Relaxed structures from a DFT study of an adlayer of EtCp on Mo(110)

They can include metastable forms and reference structures, such as a clean host or a free molecule. Learned potentials proposed many of the starting structures, and made any amorphous part.

A slab (C14H18Mo100), relaxed in rev-vdW-DF2 with the first 50 atoms held:
132
Lattice="13.6343 0 0 -4.5448 12.8545 0 0 0 27.5" pbc="T T F"
Mo 0 0 6
Mo 2.727 0 6
Mo 5.454 0 6
Mo 8.181 0 6
Mo 10.907 0 6
Mo -0.909 2.571 6
Mo 1.818 2.571 6
Mo 4.545 2.571 6
Mo 7.272 2.571 6
Mo 9.998 2.571 6
Mo -1.818 5.142 6
Mo 0.909 5.142 6
Mo 3.636 5.142 6
Mo 6.363 5.142 6
Mo 9.089 5.142 6
Mo -2.727 7.713 6
Mo 0 7.713 6
Mo 2.727 7.713 6
Mo 5.454 7.713 6
Mo 8.181 7.713 6
Mo -3.636 10.284 6
Mo -0.909 10.284 6
Mo 1.818 10.284 6
Mo 4.545 10.284 6
Mo 7.272 10.284 6
Mo 0.909 1.286 8.226
Mo 3.636 1.286 8.226
Mo 6.363 1.286 8.226
Mo 9.089 1.286 8.226
Mo 11.816 1.286 8.226
Mo 0 3.856 8.226
Mo 2.727 3.856 8.226
Mo 5.454 3.856 8.226
Mo 8.181 3.856 8.226
Mo 10.907 3.856 8.226
Mo -0.909 6.427 8.226
Mo 1.818 6.427 8.226
Mo 4.545 6.427 8.226
Mo 7.272 6.427 8.226
Mo 9.999 6.427 8.226
Mo -1.818 8.998 8.226
Mo 0.909 8.998 8.226
Mo 3.636 8.998 8.226
Mo 6.363 8.998 8.226
Mo 9.089 8.998 8.226
Mo -2.727 11.569 8.226
Mo 0 11.569 8.226
Mo 2.727 11.569 8.226
Mo 5.454 11.569 8.226
Mo 8.181 11.569 8.226
Mo 1.818 2.569 10.438
Mo 9.99 2.556 10.44
Mo 10.888 7.699 10.427
Mo -0.922 10.271 10.439
Mo 7.273 10.286 10.441
Mo 9.989 10.287 10.45
Mo 3.63 12.834 10.43
Mo 0.003 0.001 10.472
Mo 5.454 0.01 10.454
Mo 4.532 2.58 10.454
Mo 7.262 2.564 10.453
Mo 12.716 2.575 10.471
Mo -1.807 5.146 10.452
Mo 0.922 5.132 10.454
Mo 3.641 5.148 10.458
Mo 6.375 5.136 10.464
Mo 9.102 5.134 10.474
Mo -0.004 7.701 10.454
Mo 2.715 7.723 10.464
Mo 5.452 7.712 10.454
Mo 8.171 7.722 10.454
Mo 1.806 10.296 10.482
Mo 4.553 10.28 10.455
Mo -1.808 12.845 10.474
Mo 6.368 12.848 10.451
Mo 6.34 1.318 12.546
Mo 9.986 6.482 12.547
Mo 0.922 1.305 12.581
Mo 3.618 1.346 12.57
Mo 9.112 1.307 12.59
Mo 0.064 3.858 12.567
Mo 2.744 3.879 12.609
Mo 5.468 3.874 12.602
Mo -0.881 6.418 12.552
Mo 1.828 6.444 12.599
Mo 4.548 6.433 12.607
Mo 7.261 6.437 12.587
Mo -1.817 9.018 12.589
Mo 3.646 8.99 12.585
Mo 6.363 8.998 12.609
Mo 9.056 9.026 12.572
Mo 5.494 11.547 12.569
Mo 2.783 11.585 12.569
Mo 8.184 11.573 12.6
Mo 11.782 1.296 12.712
Mo 8.193 3.828 12.706
Mo 10.933 3.887 12.707
Mo 0.878 8.997 12.703
Mo -2.699 11.54 12.718
Mo 0.025 11.597 12.722
C 10.202 1.562 14.643
C 8.972 2.428 14.634
C -0.754 9.243 14.636
C -1.955 10.145 14.64
C 11.357 2.49 14.736
C 9.451 3.829 14.724
C 0.43 10.13 14.728
C -1.431 11.533 14.727
C 10.893 3.858 14.924
C 0.016 11.511 14.941
H 2.689 12.506 14.964
H 1.382 9.777 15.141
H 10.192 0.651 15.25
H 8.112 2.115 15.234
H 12.317 2.184 15.169
H 8.834 4.629 15.15
H -0.787 8.325 15.231
H -2.821 9.854 15.241
H -2.017 12.342 15.179
H 11.213 5.881 15.549
H 4.984 0.649 15.612
H -0.964 4.883 15.551
C 11.593 4.872 15.794
C 0.707 12.468 15.886
C 2.221 12.319 15.957
H 2.528 11.315 16.287
H 7.203 0.194 16.656
H 0.29 12.298 16.899
C 11.391 4.583 17.289
H 11.793 3.594 17.556
H 10.323 4.596 17.553
H -1.73 5.336 17.905

A slab (C14H18Mo100), relaxed in rev-vdW-DF2 with the first 50 atoms held:
132
Lattice="13.6343 0 0 -4.5448 12.8545 0 0 0 27.5" pbc="T T F"
Mo 0 0 6
Mo 2.727 0 6
Mo 5.454 0 6
Mo 8.181 0 6
Mo 10.907 0 6
Mo -0.909 2.571 6
Mo 1.818 2.571 6
Mo 4.545 2.571 6
Mo 7.272 2.571 6
Mo 9.998 2.571 6
Mo -1.818 5.142 6
Mo 0.909 5.142 6
Mo 3.636 5.142 6
Mo 6.363 5.142 6
Mo 9.089 5.142 6
Mo -2.727 7.713 6
Mo 0 7.713 6
Mo 2.727 7.713 6
Mo 5.454 7.713 6
Mo 8.181 7.713 6
Mo -3.636 10.284 6
Mo -0.909 10.284 6
Mo 1.818 10.284 6
Mo 4.545 10.284 6
Mo 7.272 10.284 6
Mo 0.909 1.286 8.226
Mo 3.636 1.286 8.226
Mo 6.363 1.286 8.226
Mo 9.089 1.286 8.226
Mo 11.816 1.286 8.226
Mo 0 3.856 8.226
Mo 2.727 3.856 8.226
Mo 5.454 3.856 8.226
Mo 8.181 3.856 8.226
Mo 10.907 3.856 8.226
Mo -0.909 6.427 8.226
Mo 1.818 6.427 8.226
Mo 4.545 6.427 8.226
Mo 7.272 6.427 8.226
Mo 9.999 6.427 8.226
Mo -1.818 8.998 8.226
Mo 0.909 8.998 8.226
Mo 3.636 8.998 8.226
Mo 6.363 8.998 8.226
Mo 9.089 8.998 8.226
Mo -2.727 11.569 8.226
Mo 0 11.569 8.226
Mo 2.727 11.569 8.226
Mo 5.454 11.569 8.226
Mo 8.181 11.569 8.226
Mo 2.736 0.016 10.438
Mo 10.91 0.001 10.439
Mo 1.81 2.577 10.449
Mo 4.551 2.592 10.429
Mo -1.808 5.138 10.449
Mo 0.907 5.14 10.441
Mo 9.103 5.153 10.439
Mo -2.707 7.726 10.428
Mo 5.465 0.006 10.45
Mo 7.272 2.56 10.454
Mo 9.989 2.58 10.474
Mo 12.723 2.569 10.473
Mo 3.627 5.146 10.455
Mo 6.375 5.129 10.482
Mo 0.009 7.703 10.454
Mo 2.728 7.714 10.454
Mo 5.466 7.705 10.464
Mo 8.185 7.722 10.452
Mo -0.924 10.292 10.477
Mo 1.804 10.29 10.465
Mo 4.538 10.277 10.456
Mo 7.259 10.294 10.454
Mo 9.989 10.28 10.454
Mo -4.535 12.846 10.48
Mo 3.649 12.846 10.453
Mo 6.385 1.251 12.546
Mo -1.806 8.943 12.55
Mo 9.066 9.002 12.544
Mo 9.107 1.224 12.57
Mo 3.619 1.267 12.579
Mo 11.803 1.266 12.58
Mo 5.399 3.843 12.567
Mo -0.004 3.853 12.6
Mo 2.686 3.88 12.568
Mo -0.876 6.399 12.572
Mo 1.818 6.428 12.61
Mo 4.534 6.435 12.586
Mo 9.997 6.405 12.59
Mo 0.92 8.987 12.588
Mo 3.63 8.993 12.606
Mo 6.347 8.978 12.591
Mo 5.433 11.545 12.603
Mo 2.711 11.55 12.603
Mo 8.118 11.565 12.584
Mo 0.945 1.277 12.713
Mo 8.156 3.826 12.722
Mo 10.88 3.885 12.718
Mo 7.303 6.426 12.702
Mo -2.754 11.54 12.725
Mo -0.018 11.596 12.709
C 3.778 0.155 14.626
C 2.56 1.035 14.64
C 10.134 5.281 14.641
C 8.931 6.181 14.637
C 1.393 0.123 14.743
C 9.611 3.891 14.727
C 7.748 5.291 14.728
C -1.264 11.611 14.713
C 8.164 3.91 14.941
C -2.708 11.603 14.944
H 5.494 2.915 14.961
H 8.286 10.504 15.023
H 6.796 5.643 15.141
H 0.44 0.455 15.17
H 4.643 0.455 15.223
H 2.583 1.95 15.239
H 10.198 3.083 15.179
H 10.999 5.572 15.243
H 8.963 7.098 15.232
H -0.658 10.812 15.157
H 7.744 1.918 15.611
H -3.045 9.599 15.618
C 7.475 2.954 15.886
C -3.35 10.623 15.9
C 5.96 3.1 15.955
C 8.767 10.709 16.003
H 5.652 4.103 16.287
H 8.429 11.7 16.341
H 5.524 2.369 16.652
H 8.375 9.963 16.709
H 7.891 3.124 16.899
H -2.917 10.808 16.904

A slab (C21H27Mo100), relaxed in rev-vdW-DF2 with the first 50 atoms held:
148
Lattice="13.6343 0 0 -4.5448 12.8545 0 0 0 27.5" pbc="T T F"
Mo 0 0 6
Mo 2.727 0 6
Mo 5.454 0 6
Mo 8.181 0 6
Mo 10.907 0 6
Mo -0.909 2.571 6
Mo 1.818 2.571 6
Mo 4.545 2.571 6
Mo 7.272 2.571 6
Mo 9.998 2.571 6
Mo -1.818 5.142 6
Mo 0.909 5.142 6
Mo 3.636 5.142 6
Mo 6.363 5.142 6
Mo 9.089 5.142 6
Mo -2.727 7.713 6
Mo 0 7.713 6
Mo 2.727 7.713 6
Mo 5.454 7.713 6
Mo 8.181 7.713 6
Mo -3.636 10.284 6
Mo -0.909 10.284 6
Mo 1.818 10.284 6
Mo 4.545 10.284 6
Mo 7.272 10.284 6
Mo 0.909 1.286 8.226
Mo 3.636 1.286 8.226
Mo 6.363 1.286 8.226
Mo 9.089 1.286 8.226
Mo 11.816 1.286 8.226
Mo 0 3.856 8.226
Mo 2.727 3.856 8.226
Mo 5.454 3.856 8.226
Mo 8.181 3.856 8.226
Mo 10.907 3.856 8.226
Mo -0.909 6.427 8.226
Mo 1.818 6.427 8.226
Mo 4.545 6.427 8.226
Mo 7.272 6.427 8.226
Mo 9.999 6.427 8.226
Mo -1.818 8.998 8.226
Mo 0.909 8.998 8.226
Mo 3.636 8.998 8.226
Mo 6.363 8.998 8.226
Mo 9.089 8.998 8.226
Mo -2.727 11.569 8.226
Mo 0 11.569 8.226
Mo 2.727 11.569 8.226
Mo 5.454 11.569 8.226
Mo 8.181 11.569 8.226
Mo 2.731 0.008 10.447
Mo 1.807 2.571 10.447
Mo 7.257 2.559 10.439
Mo 12.713 2.554 10.408
Mo -1.815 5.131 10.446
Mo 0.903 5.135 10.436
Mo 9.097 5.149 10.447
Mo 2.729 7.716 10.44
Mo 8.169 7.701 10.428
Mo 4.543 10.285 10.442
Mo 9.991 10.266 10.439
Mo 0.902 12.838 10.429
Mo 10.909 0.004 10.474
Mo 4.524 2.576 10.458
Mo 9.983 2.583 10.483
Mo 3.635 5.148 10.489
Mo 6.381 5.133 10.472
Mo -2.712 7.694 10.46
Mo 0.005 7.711 10.485
Mo 5.451 7.713 10.46
Mo -0.924 10.298 10.472
Mo 1.819 10.282 10.458
Mo 7.26 10.286 10.452
Mo -4.53 12.844 10.483
Mo 3.642 12.848 10.451
Mo 3.603 1.317 12.549
Mo 0.913 1.317 12.555
Mo 6.388 1.3 12.585
Mo 11.83 1.308 12.557
Mo 0.013 3.883 12.584
Mo 10.937 3.874 12.556
Mo 10.045 6.41 12.55
Mo 4.589 6.452 12.573
Mo 7.279 6.488 12.562
Mo 0.915 9.049 12.56
Mo 3.647 9.029 12.57
Mo 6.346 9.044 12.568
Mo 9.097 9.025 12.583
Mo 0.055 11.592 12.568
Mo 2.774 11.567 12.574
Mo 5.462 11.586 12.611
Mo 9.051 1.299 12.725
Mo 5.475 3.825 12.692
Mo 2.702 3.863 12.707
Mo 8.194 3.898 12.724
Mo -0.878 6.41 12.719
Mo 1.851 6.461 12.742
Mo -1.851 9.013 12.697
Mo 8.202 11.536 12.722
Mo -2.696 11.594 12.727
C 7.475 1.544 14.641
C 6.232 2.39 14.627
C 1.069 4.095 14.636
C -0.139 4.993 14.634
C 10.166 9.244 14.63
C 8.952 10.13 14.64
C 8.619 2.491 14.73
C 6.689 3.798 14.728
C 2.247 4.991 14.742
C 0.38 6.385 14.733
C -2.296 10.148 14.732
C 9.458 11.525 14.728
C 8.129 3.853 14.943
C -2.729 11.523 14.945
C 1.826 6.371 14.956
H 8.129 6.697 15.005
H -0.063 12.519 15.008
H 6.049 4.586 15.143
H 4.522 7.257 15.07
H -1.339 9.811 15.148
H 7.478 0.633 15.248
H 5.371 2.06 15.217
H 9.573 2.197 15.184
H 1.034 3.179 15.234
H 3.196 4.643 15.166
H -1.002 4.695 15.237
H -0.21 7.185 15.194
H 10.144 8.322 15.219
H 8.091 9.827 15.245
H 8.86 12.325 15.18
H 2.222 0.667 15.604
H 9.867 4.929 15.589
H 2.284 8.367 15.595
C 8.809 4.816 15.89
C 2.503 7.33 15.909
C -2.059 12.488 15.897
C 8.151 6.187 15.993
C 4.009 7.141 16.05
C -0.545 12.349 15.995
H -0.242 11.351 16.346
H 7.115 6.123 16.36
H 4.262 6.149 16.455
H 4.421 0.235 16.692
H 8.708 6.842 16.68
H 4.441 7.899 16.719
H 8.818 4.353 16.897
H 2.038 7.202 16.908
H -2.494 12.328 16.904

A slab (C21H27Mo100), relaxed in rev-vdW-DF2 with the first 50 atoms held:
148
Lattice="13.6343 0 0 -4.5448 12.8545 0 0 0 27.5" pbc="T T F"
Mo 0 0 6
Mo 2.727 0 6
Mo 5.454 0 6
Mo 8.181 0 6
Mo 10.907 0 6
Mo -0.909 2.571 6
Mo 1.818 2.571 6
Mo 4.545 2.571 6
Mo 7.272 2.571 6
Mo 9.998 2.571 6
Mo -1.818 5.142 6
Mo 0.909 5.142 6
Mo 3.636 5.142 6
Mo 6.363 5.142 6
Mo 9.089 5.142 6
Mo -2.727 7.713 6
Mo 0 7.713 6
Mo 2.727 7.713 6
Mo 5.454 7.713 6
Mo 8.181 7.713 6
Mo -3.636 10.284 6
Mo -0.909 10.284 6
Mo 1.818 10.284 6
Mo 4.545 10.284 6
Mo 7.272 10.284 6
Mo 0.909 1.286 8.226
Mo 3.636 1.286 8.226
Mo 6.363 1.286 8.226
Mo 9.089 1.286 8.226
Mo 11.816 1.286 8.226
Mo 0 3.856 8.226
Mo 2.727 3.856 8.226
Mo 5.454 3.856 8.226
Mo 8.181 3.856 8.226
Mo 10.907 3.856 8.226
Mo -0.909 6.427 8.226
Mo 1.818 6.427 8.226
Mo 4.545 6.427 8.226
Mo 7.272 6.427 8.226
Mo 9.999 6.427 8.226
Mo -1.818 8.998 8.226
Mo 0.909 8.998 8.226
Mo 3.636 8.998 8.226
Mo 6.363 8.998 8.226
Mo 9.089 8.998 8.226
Mo -2.727 11.569 8.226
Mo 0 11.569 8.226
Mo 2.727 11.569 8.226
Mo 5.454 11.569 8.226
Mo 8.181 11.569 8.226
Mo 5.457 0.009 10.445
Mo 1.815 2.565 10.426
Mo 9.982 2.557 10.441
Mo -1.81 5.148 10.443
Mo 3.648 5.159 10.444
Mo 5.464 7.728 10.416
Mo 10.89 7.697 10.427
Mo -0.918 10.263 10.44
Mo 7.273 10.285 10.441
Mo 3.627 12.835 10.429
Mo 0.005 0.004 10.475
Mo 4.522 2.588 10.473
Mo 7.25 2.575 10.462
Mo 12.711 2.58 10.476
Mo 0.933 5.127 10.473
Mo 6.38 5.139 10.461
Mo 9.105 5.128 10.471
Mo 0.01 7.692 10.462
Mo 2.718 7.729 10.46
Mo 8.174 7.715 10.459
Mo 1.798 10.297 10.477
Mo 4.546 10.28 10.461
Mo 9.989 10.286 10.452
Mo -1.801 12.843 10.479
Mo 6.367 12.847 10.453
Mo 3.629 1.293 12.547
Mo 6.34 1.296 12.539
Mo 0.008 3.852 12.543
Mo -0.9 6.411 12.543
Mo 9.988 6.474 12.549
Mo 0.908 1.284 12.557
Mo 9.108 1.305 12.592
Mo 4.54 6.42 12.598
Mo 7.292 6.437 12.564
Mo -1.816 9.014 12.589
Mo 3.637 9.021 12.562
Mo 6.367 9.004 12.583
Mo 9.063 9.035 12.575
Mo 2.775 11.582 12.567
Mo 5.501 11.557 12.573
Mo 8.18 11.567 12.612
Mo 11.774 1.286 12.715
Mo 2.711 3.834 12.72
Mo 8.184 3.828 12.715
Mo 5.455 3.908 12.718
Mo 10.921 3.886 12.714
Mo 1.863 6.445 12.714
Mo 0.881 8.989 12.712
Mo -2.704 11.529 12.723
Mo 0.027 11.588 12.731
C 10.19 1.544 14.646
C 8.968 2.422 14.636
C 4.677 5.314 14.644
C 3.449 6.186 14.641
C -0.754 9.237 14.637
C -1.965 10.126 14.643
C 11.353 2.462 14.733
C 9.459 3.819 14.738
C 4.19 3.916 14.747
C 2.29 5.265 14.742
C 0.423 10.135 14.739
C -1.453 11.519 14.727
C 10.902 3.835 14.93
C 2.748 3.898 14.944
C -0.005 11.513 14.947
H 2.647 12.559 15.003
H 8.104 2.111 15.232
H 12.309 2.143 15.168
H 4.803 3.116 15.18
H 8.85 4.623 15.167
H 1.333 5.581 15.174
H 5.535 5.634 15.244
H 3.466 7.102 15.239
H -0.783 8.316 15.228
H -2.826 9.828 15.247
H 1.376 9.792 15.157
H -2.049 12.319 15.183
H 10.173 0.635 15.255
H -0.947 4.859 15.525
H 4.92 0.651 15.632
H 2.404 1.885 15.593
H 0.96 2.892 15.563
H 11.226 5.843 15.598
C 2.034 2.901 15.821
C 11.619 4.831 15.806
C 0.66 12.474 15.907
C 2.177 12.359 15.991
H 2.499 11.359 16.317
H 7.136 0.237 16.7
H 0.236 12.292 16.915
C 2.214 3.205 17.316
C 11.478 4.503 17.3
H 11.899 3.511 17.525
H 3.278 3.188 17.596
H 1.817 4.202 17.564
H 10.421 4.497 17.603
H 1.685 2.464 17.933
H -1.628 5.246 17.917

A slab (C21H27Mo100), relaxed in rev-vdW-DF2 with the first 50 atoms held:
148
Lattice="13.6343 0 0 -4.5448 12.8545 0 0 0 27.5" pbc="T T F"
Mo 0 0 6
Mo 2.727 0 6
Mo 5.454 0 6
Mo 8.181 0 6
Mo 10.907 0 6
Mo -0.909 2.571 6
Mo 1.818 2.571 6
Mo 4.545 2.571 6
Mo 7.272 2.571 6
Mo 9.998 2.571 6
Mo -1.818 5.142 6
Mo 0.909 5.142 6
Mo 3.636 5.142 6
Mo 6.363 5.142 6
Mo 9.089 5.142 6
Mo -2.727 7.713 6
Mo 0 7.713 6
Mo 2.727 7.713 6
Mo 5.454 7.713 6
Mo 8.181 7.713 6
Mo -3.636 10.284 6
Mo -0.909 10.284 6
Mo 1.818 10.284 6
Mo 4.545 10.284 6
Mo 7.272 10.284 6
Mo 0.909 1.286 8.226
Mo 3.636 1.286 8.226
Mo 6.363 1.286 8.226
Mo 9.089 1.286 8.226
Mo 11.816 1.286 8.226
Mo 0 3.856 8.226
Mo 2.727 3.856 8.226
Mo 5.454 3.856 8.226
Mo 8.181 3.856 8.226
Mo 10.907 3.856 8.226
Mo -0.909 6.427 8.226
Mo 1.818 6.427 8.226
Mo 4.545 6.427 8.226
Mo 7.272 6.427 8.226
Mo 9.999 6.427 8.226
Mo -1.818 8.998 8.226
Mo 0.909 8.998 8.226
Mo 3.636 8.998 8.226
Mo 6.363 8.998 8.226
Mo 9.089 8.998 8.226
Mo -2.727 11.569 8.226
Mo 0 11.569 8.226
Mo 2.727 11.569 8.226
Mo 5.454 11.569 8.226
Mo 8.181 11.569 8.226
Mo 5.457 0.009 10.445
Mo 1.814 2.565 10.427
Mo 9.982 2.556 10.439
Mo -1.81 5.147 10.444
Mo 3.647 5.158 10.444
Mo 5.464 7.727 10.416
Mo 10.891 7.697 10.428
Mo -0.918 10.263 10.439
Mo 7.273 10.285 10.44
Mo 3.627 12.834 10.428
Mo 0.004 0.005 10.476
Mo 4.522 2.589 10.473
Mo 7.249 2.576 10.46
Mo 12.71 2.582 10.479
Mo 0.933 5.126 10.473
Mo 6.38 5.139 10.46
Mo 9.108 5.128 10.477
Mo 0.012 7.693 10.46
Mo 2.719 7.728 10.46
Mo 8.176 7.714 10.461
Mo 1.799 10.297 10.477
Mo 4.547 10.28 10.461
Mo 9.988 10.287 10.451
Mo -1.802 12.843 10.479
Mo 6.369 12.846 10.451
Mo 3.63 1.293 12.547
Mo 6.338 1.295 12.538
Mo 0.009 3.853 12.547
Mo -0.892 6.407 12.537
Mo 0.909 1.286 12.558
Mo 9.108 1.297 12.581
Mo 4.54 6.42 12.598
Mo 7.292 6.437 12.563
Mo 9.993 6.476 12.564
Mo -1.813 9.019 12.581
Mo 3.639 9.021 12.563
Mo 6.368 9.005 12.584
Mo 9.062 9.04 12.572
Mo 2.775 11.58 12.564
Mo 5.503 11.557 12.572
Mo 8.181 11.57 12.613
Mo 11.772 1.293 12.723
Mo 2.711 3.834 12.72
Mo 8.18 3.826 12.711
Mo 5.455 3.908 12.716
Mo 10.917 3.888 12.731
Mo 1.866 6.445 12.716
Mo 0.881 8.987 12.711
Mo -2.704 11.53 12.723
Mo 0.027 11.589 12.731
C 10.189 1.523 14.639
C 8.952 2.377 14.629
C 4.681 5.315 14.644
C 3.451 6.184 14.643
C -0.743 9.232 14.629
C -1.96 10.114 14.64
C 11.338 2.463 14.727
C 9.416 3.782 14.736
C 4.196 3.916 14.745
C 2.294 5.261 14.745
C 0.428 10.136 14.736
C -1.455 11.51 14.727
C 10.858 3.829 14.947
C 2.755 3.895 14.944
C -0.007 11.512 14.947
H 10.945 6.674 15.013
H 2.647 12.539 15.009
H 10.188 0.613 15.247
H 8.091 2.05 15.219
H 12.289 2.161 15.185
H 4.811 3.118 15.177
H 8.779 4.569 15.155
H 1.335 5.574 15.176
H 5.539 5.636 15.242
H 3.467 7.101 15.242
H -0.765 8.31 15.218
H -2.818 9.809 15.247
H 1.382 9.797 15.154
H -2.056 12.306 15.185
H 4.921 0.651 15.629
H 2.407 1.878 15.577
H 0.97 2.894 15.579
H -1.023 4.853 15.628
C 2.048 2.893 15.822
C 11.545 4.773 15.908
C 0.656 12.473 15.907
C 10.927 6.163 16
C 2.172 12.352 15.998
H 9.88 6.129 16.338
H 2.488 11.353 16.335
H 7.132 0.234 16.702
H -2.15 6.798 16.705
H 11.522 4.308 16.915
H 0.226 12.295 16.914
C 2.253 3.18 17.316
H 3.321 3.15 17.579
H 1.87 4.177 17.581
H 1.728 2.437 17.934

A slab (C21H27Mo100), relaxed in rev-vdW-DF2 with the first 50 atoms held:
148
Lattice="13.6343 0 0 -4.5448 12.8545 0 0 0 27.5" pbc="T T F"
Mo 0 0 6
Mo 2.727 0 6
Mo 5.454 0 6
Mo 8.181 0 6
Mo 10.907 0 6
Mo -0.909 2.571 6
Mo 1.818 2.571 6
Mo 4.545 2.571 6
Mo 7.272 2.571 6
Mo 9.998 2.571 6
Mo -1.818 5.142 6
Mo 0.909 5.142 6
Mo 3.636 5.142 6
Mo 6.363 5.142 6
Mo 9.089 5.142 6
Mo -2.727 7.713 6
Mo 0 7.713 6
Mo 2.727 7.713 6
Mo 5.454 7.713 6
Mo 8.181 7.713 6
Mo -3.636 10.284 6
Mo -0.909 10.284 6
Mo 1.818 10.284 6
Mo 4.545 10.284 6
Mo 7.272 10.284 6
Mo 0.909 1.286 8.226
Mo 3.636 1.286 8.226
Mo 6.363 1.286 8.226
Mo 9.089 1.286 8.226
Mo 11.816 1.286 8.226
Mo 0 3.856 8.226
Mo 2.727 3.856 8.226
Mo 5.454 3.856 8.226
Mo 8.181 3.856 8.226
Mo 10.907 3.856 8.226
Mo -0.909 6.427 8.226
Mo 1.818 6.427 8.226
Mo 4.545 6.427 8.226
Mo 7.272 6.427 8.226
Mo 9.999 6.427 8.226
Mo -1.818 8.998 8.226
Mo 0.909 8.998 8.226
Mo 3.636 8.998 8.226
Mo 6.363 8.998 8.226
Mo 9.089 8.998 8.226
Mo -2.727 11.569 8.226
Mo 0 11.569 8.226
Mo 2.727 11.569 8.226
Mo 5.454 11.569 8.226
Mo 8.181 11.569 8.226
Mo 10.912 0.007 10.448
Mo 4.548 2.576 10.437
Mo 9.986 2.558 10.427
Mo 6.366 5.143 10.443
Mo 11.809 5.124 10.439
Mo 0.005 7.721 10.448
Mo 2.719 7.698 10.426
Mo -0.922 10.283 10.447
Mo 4.531 10.271 10.439
Mo 9.988 10.267 10.411
Mo -4.539 12.842 10.448
Mo -1.822 12.846 10.437
Mo 5.452 0.004 10.479
Mo -0.9 2.55 10.457
Mo 1.823 2.573 10.485
Mo 7.27 2.573 10.456
Mo 3.639 5.14 10.458
Mo 9.083 5.148 10.453
Mo 0.893 5.154 10.467
Mo -2.707 7.702 10.488
Mo 5.461 7.705 10.454
Mo 8.184 7.716 10.477
Mo 1.794 10.288 10.46
Mo 7.256 10.297 10.488
Mo 3.653 12.843 10.467
Mo 6.415 1.313 12.557
Mo 9.088 1.342 12.556
Mo 11.844 1.268 12.55
Mo 2.738 3.915 12.572
Mo 5.484 3.882 12.568
Mo 8.166 3.898 12.578
Mo 10.907 3.88 12.589
Mo 1.872 6.449 12.55
Mo 4.59 6.429 12.572
Mo 7.286 6.442 12.612
Mo -1.816 9.029 12.557
Mo 0.885 9.023 12.552
Mo 3.657 9.008 12.589
Mo 9.105 9.016 12.562
Mo -2.703 11.593 12.593
Mo 8.209 11.577 12.556
Mo 0.935 1.269 12.697
Mo 3.666 1.341 12.729
Mo -0.033 3.866 12.688
Mo 10.032 6.392 12.733
Mo -0.867 6.451 12.736
Mo 6.321 9.013 12.73
Mo 2.752 11.545 12.694
Mo -0.023 11.604 12.707
Mo 5.464 11.614 12.737
C 11.977 4.076 14.627
C 3.496 10.078 14.63
C -1.578 11.853 14.627
C -2.827 12.689 14.631
C 2.165 1.246 14.732
C -0.466 4.961 14.704
C 10.781 4.985 14.652
C 4.749 9.248 14.65
C 3.939 11.493 14.707
C -0.439 12.808 14.72
C 11.31 6.37 14.76
C 5.882 10.204 14.756
C 3.606 1.31 14.945
C -0.875 6.344 14.95
H 12.397 0.149 15.03
H -0.329 9.151 15.035
C 5.379 11.564 14.95
H 3.524 4.146 15.063
H 0.483 4.622 15.14
H 3.305 12.277 15.143
H 1.522 2.024 15.155
H 11.944 3.157 15.22
H 9.913 4.689 15.248
H 10.717 7.175 15.206
H 4.758 8.331 15.246
H 2.641 9.742 15.225
H 6.839 9.91 15.2
H -1.574 10.954 15.246
H -3.664 12.348 15.244
H 0.514 12.522 15.179
H 5.335 2.417 15.569
H 10.042 0.7 15.713
H 0.97 7.108 15.703
C 4.288 2.272 15.892
C -0.107 7.19 15.939
C 5.93 12.564 15.942
C 3.602 3.624 16.041
C -0.507 8.655 16.012
C 7.446 12.667 16.007
H 7.911 11.698 16.249
H -1.575 8.775 16.258
H 2.588 3.529 16.46
H 4.179 4.288 16.701
H 12.31 0.538 16.771
H 0.077 9.192 16.774
H 4.335 1.789 16.889
H -0.24 6.733 16.941
H 5.548 12.283 16.944
